Relaxed structures from a DFT study of these cases:
- the O-S pair (interstitial O and S on Cu's site) in Cu (Fm-3m); 108-site supercell
- interstitial O in Cu (Fm-3m); 108-site supercell
- S on Cu's site in Cu (Fm-3m); 108-site supercell

They can include metastable forms, forms that only their symmetry keeps from distorting, and reference structures, such as a clean host or a free molecule. Many lattices were held, and may come from another functional. Learned potentials proposed many of the starting structures, and made any amorphous part.

A supercell with interstitial O and S in place of Cu (107 Cu, 1 O and 1 S atoms), relaxed in r2SCAN:
109
Lattice="0 0 10.7158 10.7158 0 0 0 10.7158 0" pbc="T T T"
Cu 5.358 8.93 0.003
Cu 0 1.634 1.807
Cu 3.591 1.765 1.787
Cu 7.125 1.765 1.787
Cu 1.938 3.572 1.807
Cu 5.358 3.572 1.8
Cu 8.777 3.572 1.807
Cu 3.591 5.379 1.787
Cu 7.125 5.379 1.787
Cu 0 5.51 1.807
Cu 1.807 7.163 1.787
Cu 5.358 7.154 1.787
Cu 8.909 7.163 1.787
Cu 0 8.93 1.8
Cu 3.582 8.93 1.787
Cu 7.134 8.93 1.787
Cu 1.807 10.696 1.787
Cu 5.358 10.706 1.787
Cu 8.909 10.696 1.787
O 0 3.572 1.965
Cu 1.818 1.754 3.612
Cu 5.358 1.771 3.574
Cu 8.898 1.754 3.612
Cu 3.602 3.572 3.605
Cu 7.114 3.572 3.605
Cu 1.818 5.39 3.612
Cu 5.358 5.373 3.574
Cu 8.898 5.39 3.612
Cu 0 7.174 3.605
Cu 3.587 7.159 3.569
Cu 7.128 7.159 3.569
Cu 1.801 8.93 3.574
Cu 5.358 8.93 3.572
Cu 8.914 8.93 3.574
Cu 0 10.686 3.605
Cu 3.587 10.7 3.569
Cu 7.128 10.7 3.569
Cu 0 3.572 3.866
Cu 0 1.724 5.41
Cu 3.598 1.764 5.359
Cu 7.118 1.764 5.359
Cu 1.848 3.572 5.41
Cu 5.358 3.572 5.359
Cu 8.868 3.572 5.41
Cu 0 5.42 5.41
Cu 3.598 5.38 5.359
Cu 7.118 5.38 5.359
Cu 1.808 7.17 5.359
Cu 5.358 7.16 5.353
Cu 8.908 7.17 5.359
Cu 0 8.93 5.359
Cu 3.588 8.93 5.353
Cu 7.128 8.93 5.353
Cu 1.808 10.689 5.359
Cu 5.358 10.699 5.353
Cu 8.908 10.689 5.359
Cu 1.822 1.75 7.122
Cu 5.358 1.765 7.135
Cu 8.894 1.75 7.122
Cu 0 3.572 7.087
Cu 3.621 3.572 7.132
Cu 7.095 3.572 7.132
Cu 1.822 5.394 7.122
Cu 5.358 5.379 7.135
Cu 8.894 5.394 7.122
Cu 0 7.193 7.132
Cu 3.592 7.164 7.138
Cu 7.124 7.164 7.138
Cu 1.807 8.93 7.135
Cu 5.358 8.93 7.138
Cu 8.908 8.93 7.135
Cu 0 10.666 7.132
Cu 3.592 10.696 7.138
Cu 7.124 10.696 7.138
Cu 0 1.676 8.836
Cu 1.896 3.572 8.836
Cu 8.82 3.572 8.836
Cu 0 5.468 8.836
Cu 3.597 1.763 8.917
Cu 7.119 1.763 8.917
Cu 5.358 3.572 8.922
Cu 3.597 5.381 8.917
Cu 7.119 5.381 8.917
Cu 1.809 7.169 8.917
Cu 5.358 7.158 8.927
Cu 8.907 7.169 8.917
Cu 0 8.93 8.922
Cu 3.586 8.93 8.927
Cu 7.129 8.93 8.927
Cu 1.809 10.691 8.917
Cu 5.358 10.701 8.927
Cu 8.907 10.691 8.917
S 0 3.572 10.041
Cu 1.812 1.76 10.695
Cu 5.358 1.766 10.711
Cu 8.904 1.76 10.695
Cu 3.615 3.572 10.71
Cu 7.101 3.572 10.71
Cu 1.812 5.384 10.695
Cu 5.358 5.378 10.711
Cu 8.904 5.384 10.695
Cu 0 7.187 10.71
Cu 3.583 7.155 10.71
Cu 7.132 7.155 10.71
Cu 1.806 8.93 10.711
Cu 8.91 8.93 10.711
Cu 0 10.673 10.71
Cu 3.583 10.704 10.71
Cu 7.132 10.704 10.71

A supercell with interstitial O and S in place of Cu (107 Cu, 1 O and 1 S atoms), relaxed in r2SCAN:
109
Lattice="0 0 10.7158 10.7158 0 0 0 10.7158 0" pbc="T T T"
Cu 3.615 7.187 0.001
O 0.104 3.676 1.682
Cu 10.705 1.648 1.797
Cu 3.632 1.737 1.793
Cu 7.124 1.761 1.793
Cu 5.365 3.568 1.79
Cu 8.792 3.561 1.797
Cu 3.616 5.374 1.82
Cu 7.131 5.38 1.801
Cu 1.802 7.188 1.82
Cu 5.368 7.16 1.792
Cu 8.88 7.203 1.793
Cu 3.588 8.94 1.792
Cu 7.131 8.944 1.79
Cu 10.712 8.937 1.79
Cu 1.808 10.702 1.801
Cu 5.372 10.703 1.79
Cu 8.905 10.696 1.793
Cu 2.012 3.487 1.871
Cu 10.63 5.584 1.871
Cu 1.809 1.739 3.619
Cu 5.376 1.769 3.589
Cu 8.908 1.764 3.594
Cu 3.632 3.565 3.621
Cu 7.124 3.565 3.597
Cu 1.808 5.38 3.621
Cu 5.371 5.372 3.59
Cu 8.883 5.381 3.619
Cu 3.588 7.16 3.582
Cu 7.133 7.167 3.586
Cu 10.709 7.203 3.621
Cu 1.801 8.943 3.59
Cu 5.363 8.935 3.583
Cu 8.913 8.947 3.589
Cu 3.595 10.705 3.586
Cu 7.136 10.708 3.586
Cu 10.709 10.696 3.597
Cu 10.705 3.561 3.71
Cu 3.595 1.772 5.369
Cu 7.136 1.772 5.366
Cu 10.709 1.761 5.378
Cu 1.808 3.556 5.371
Cu 5.372 3.568 5.371
Cu 8.905 3.565 5.378
Cu 3.594 5.369 5.372
Cu 7.129 5.371 5.373
Cu 10.7 5.38 5.371
Cu 1.797 7.166 5.372
Cu 5.364 7.158 5.362
Cu 8.916 7.167 5.369
Cu 3.586 8.935 5.362
Cu 7.137 8.936 5.365
Cu 10.712 8.944 5.371
Cu 1.799 10.701 5.373
Cu 5.364 10.709 5.365
Cu 8.915 10.708 5.366
Cu 1.801 1.768 7.131
Cu 5.363 1.775 7.139
Cu 8.913 1.769 7.126
Cu 3.588 3.566 7.134
Cu 7.131 3.568 7.129
Cu 10.712 3.568 7.137
Cu 1.789 5.361 7.109
Cu 5.362 5.367 7.14
Cu 8.912 5.372 7.131
Cu 3.586 7.158 7.134
Cu 7.139 7.158 7.138
Cu 10.71 7.16 7.134
Cu 1.795 8.934 7.14
Cu 5.364 8.936 7.138
Cu 8.919 8.935 7.139
Cu 3.586 10.711 7.138
Cu 7.137 10.709 7.137
Cu 10.712 10.703 7.129
Cu 10.709 1.737 8.87
Cu 3.588 1.775 8.914
Cu 7.133 1.772 8.907
Cu 1.802 3.538 8.886
Cu 5.368 3.566 8.914
Cu 8.88 3.565 8.87
Cu 3.615 5.357 8.887
Cu 7.13 5.369 8.908
Cu 10.682 5.374 8.886
Cu 1.785 7.187 8.887
Cu 5.368 7.158 8.915
Cu 8.919 7.16 8.914
Cu 3.586 8.939 8.915
Cu 7.139 8.935 8.915
Cu 10.71 8.94 8.914
Cu 1.797 10.702 8.908
Cu 5.364 10.711 8.915
Cu 8.916 10.705 8.907
Cu 10.63 3.487 10.49
S 1.946 5.518 10.556
Cu 1.808 1.737 10.694
Cu 8.883 1.739 10.692
Cu 5.371 1.768 10.701
Cu 3.616 3.538 10.7
Cu 7.131 3.556 10.693
Cu 5.393 5.361 10.712
Cu 8.881 5.38 10.694
Cu 7.13 7.166 10.705
Cu 10.682 7.188 10.7
Cu 5.362 8.934 10.706
Cu 8.912 8.943 10.701
Cu 1.789 8.965 10.712
Cu 3.594 10.702 10.705
Cu 7.129 10.701 10.703
Cu 10.7 10.702 10.693

A supercell with interstitial O and S in place of Cu (107 Cu, 1 O and 1 S atoms), relaxed in r2SCAN:
109
Lattice="0 0 10.7158 10.7158 0 0 0 10.7158 0" pbc="T T T"
Cu 1.806 8.943 0
Cu 8.91 8.943 0
O 0 3.632 1.721
Cu 0 1.632 1.798
Cu 3.601 1.755 1.787
Cu 7.115 1.755 1.787
Cu 1.963 3.568 1.796
Cu 5.358 3.561 1.788
Cu 8.752 3.568 1.796
Cu 3.609 5.381 1.797
Cu 7.107 5.381 1.797
Cu 0 5.599 1.842
Cu 1.865 7.188 1.84
Cu 5.358 7.162 1.804
Cu 8.851 7.188 1.84
Cu 3.592 8.943 1.793
Cu 7.124 8.943 1.793
Cu 0 8.953 1.821
Cu 1.808 10.692 1.79
Cu 5.358 10.71 1.789
Cu 8.908 10.692 1.79
Cu 3.587 0 3.585
Cu 7.129 0 3.585
Cu 1.813 1.764 3.59
Cu 5.358 1.775 3.586
Cu 8.903 1.764 3.59
Cu 3.604 3.567 3.598
Cu 7.112 3.567 3.598
Cu 1.816 5.381 3.605
Cu 5.358 5.364 3.59
Cu 8.9 5.381 3.605
Cu 0 7.201 3.637
Cu 3.603 7.162 3.605
Cu 7.113 7.162 3.605
Cu 1.806 8.948 3.597
Cu 5.358 8.948 3.588
Cu 8.91 8.948 3.597
Cu 0 10.704 3.608
Cu 0 3.56 3.722
Cu 1.801 -0.001 5.368
Cu 5.358 0.005 5.368
Cu 8.914 -0.001 5.368
Cu 0 1.761 5.38
Cu 3.588 1.778 5.366
Cu 7.128 1.778 5.366
Cu 1.814 3.561 5.372
Cu 5.358 3.566 5.364
Cu 8.902 3.561 5.372
Cu 0 5.375 5.372
Cu 3.589 5.363 5.367
Cu 7.126 5.363 5.367
Cu 1.811 7.162 5.372
Cu 5.358 7.161 5.377
Cu 8.905 7.162 5.372
Cu 3.585 8.945 5.371
Cu 7.13 8.945 5.371
Cu 0 8.952 5.377
Cu 1.805 1.769 7.134
Cu 5.358 1.774 7.138
Cu 8.911 1.769 7.134
Cu 0 3.561 7.124
Cu 3.59 3.562 7.131
Cu 7.126 3.562 7.131
Cu 1.805 5.359 7.124
Cu 5.358 5.36 7.136
Cu 8.911 5.359 7.124
Cu 0 7.155 7.108
Cu 3.585 7.154 7.139
Cu 7.13 7.154 7.139
Cu 1.796 8.934 7.141
Cu 5.358 8.943 7.147
Cu 8.92 8.934 7.141
Cu 0 10.707 7.133
Cu 3.582 10.713 7.144
Cu 7.134 10.713 7.144
Cu 0 1.744 8.867
Cu 3.585 1.77 8.913
Cu 7.131 1.77 8.913
Cu 1.826 3.56 8.883
Cu 5.358 3.558 8.908
Cu 8.89 3.56 8.883
Cu 0 5.332 8.857
Cu 3.593 5.359 8.907
Cu 7.123 5.359 8.907
Cu 1.82 7.147 8.892
Cu 8.896 7.147 8.892
Cu 5.358 7.153 8.915
Cu 0 8.947 8.894
Cu 3.577 8.929 8.924
Cu 7.139 8.929 8.924
Cu 1.797 10.698 8.918
Cu 5.358 10.707 8.922
Cu 8.919 10.698 8.918
Cu 0 3.495 10.5
S 0 7.007 10.594
Cu 1.821 1.757 10.69
Cu 5.358 1.766 10.703
Cu 8.895 1.757 10.69
Cu 3.608 3.559 10.685
Cu 7.108 3.559 10.685
Cu 1.857 5.349 10.696
Cu 8.858 5.349 10.696
Cu 5.358 5.359 10.704
Cu 3.608 7.16 10.713
Cu 7.108 7.16 10.713
Cu 5.358 8.942 10.711
Cu 0 10.713 10.69
Cu 3.584 10.706 10.706
Cu 7.132 10.706 10.706

A supercell with interstitial O and S in place of Cu (107 Cu, 1 O and 1 S atoms), relaxed in r2SCAN:
109
Lattice="0 0 10.7158 10.7158 0 0 0 10.7158 0" pbc="T T T"
Cu 3.584 0.009 0.005
Cu 7.134 0.005 0.004
Cu 1.828 1.752 0.001
Cu 5.339 1.754 0.001
Cu 7.047 3.509 0.002
Cu 3.617 3.565 0
Cu 1.84 5.371 0.004
Cu 5.358 5.367 0.009
Cu 3.582 7.16 0.009
Cu 7.089 7.178 0.018
Cu 5.346 8.949 0.005
Cu 1.841 8.986 0.013
Cu 8.914 8.959 0.014
Cu 0 10.69 0
S 0.122 3.401 0.122
Cu 8.639 5.243 0.205
Cu 0.151 7.317 0.151
Cu 1.809 0.008 1.809
Cu 8.919 0.008 1.796
Cu 0.001 1.752 1.828
Cu 3.581 1.777 1.801
Cu 7.124 1.765 1.803
Cu 5.336 3.55 1.814
Cu 1.827 3.578 1.827
Cu 0.004 5.371 1.84
Cu 3.59 5.362 1.801
Cu 1.841 7.157 1.841
Cu 5.346 7.163 1.808
Cu 8.908 7.167 1.838
Cu 3.591 8.945 1.806
Cu 7.14 8.938 1.796
Cu 0.013 8.986 1.841
Cu 5.36 10.711 1.797
Cu 8.878 3.525 1.866
Cu 7.05 5.351 1.882
Cu 0.005 0.009 3.584
Cu 3.582 -0.001 3.582
Cu 1.801 1.777 3.581
Cu 5.354 1.767 3.583
Cu 8.916 1.764 3.592
Cu 7.113 3.549 3.6
Cu 0 3.565 3.617
Cu 3.581 3.56 3.581
Cu 1.801 5.362 3.59
Cu 5.336 5.362 3.599
Cu 8.921 5.357 3.58
Cu 0.009 7.16 3.582
Cu 3.59 7.162 3.59
Cu 7.129 7.161 3.593
Cu 1.806 8.945 3.591
Cu 5.36 8.943 3.58
Cu 8.925 8.944 3.588
Cu 7.136 10.708 3.579
Cu 0.001 1.754 5.339
Cu 1.814 3.55 5.336
Cu 8.903 3.556 5.342
Cu 3.599 5.362 5.336
Cu 7.125 5.363 5.343
Cu 1.808 7.163 5.346
Cu 0.005 8.949 5.346
Cu 3.583 1.767 5.354
Cu 7.131 1.768 5.36
Cu 5.354 3.558 5.354
Cu 0.009 5.367 5.358
Cu 5.354 7.163 5.354
Cu 8.924 7.155 5.354
Cu 3.58 8.943 5.36
Cu 7.134 8.939 5.353
Cu 1.797 10.711 5.36
Cu 5.357 10.708 5.357
Cu 8.921 10.713 5.356
Cu 0.002 3.509 7.047
Cu 0.004 0.005 7.134
Cu 1.803 1.765 7.124
Cu 5.36 1.768 7.131
Cu 8.915 1.768 7.128
Cu 3.6 3.549 7.113
Cu 7.123 3.569 7.123
Cu 8.909 5.348 7.092
Cu 1.882 5.351 7.05
Cu 5.343 5.363 7.125
Cu 7.109 7.148 7.109
Cu 0.018 7.178 7.089
Cu 3.593 7.161 7.129
Cu 1.796 8.938 7.14
Cu 5.353 8.939 7.134
Cu 8.922 8.962 7.112
Cu 3.579 10.708 7.136
Cu 7.132 10.713 7.132
Cu 0.205 5.243 8.639
Cu 8.816 7.265 8.816
Cu 1.796 0.008 8.919
Cu 3.592 1.764 8.916
Cu 7.128 1.768 8.915
Cu 10.712 1.777 8.898
Cu 1.866 3.525 8.878
Cu 8.88 3.545 8.88
Cu 5.342 3.556 8.903
Cu 7.092 5.348 8.909
Cu 3.58 5.357 8.921
Cu 1.838 7.167 8.908
Cu 5.354 7.155 8.924
Cu 3.588 8.944 8.925
Cu 0.014 8.959 8.914
Cu 7.112 8.962 8.922
Cu 5.356 10.713 8.921
Cu 8.925 10.713 8.925
O 9.871 6.108 9.871
Cu 8.898 1.777 10.712
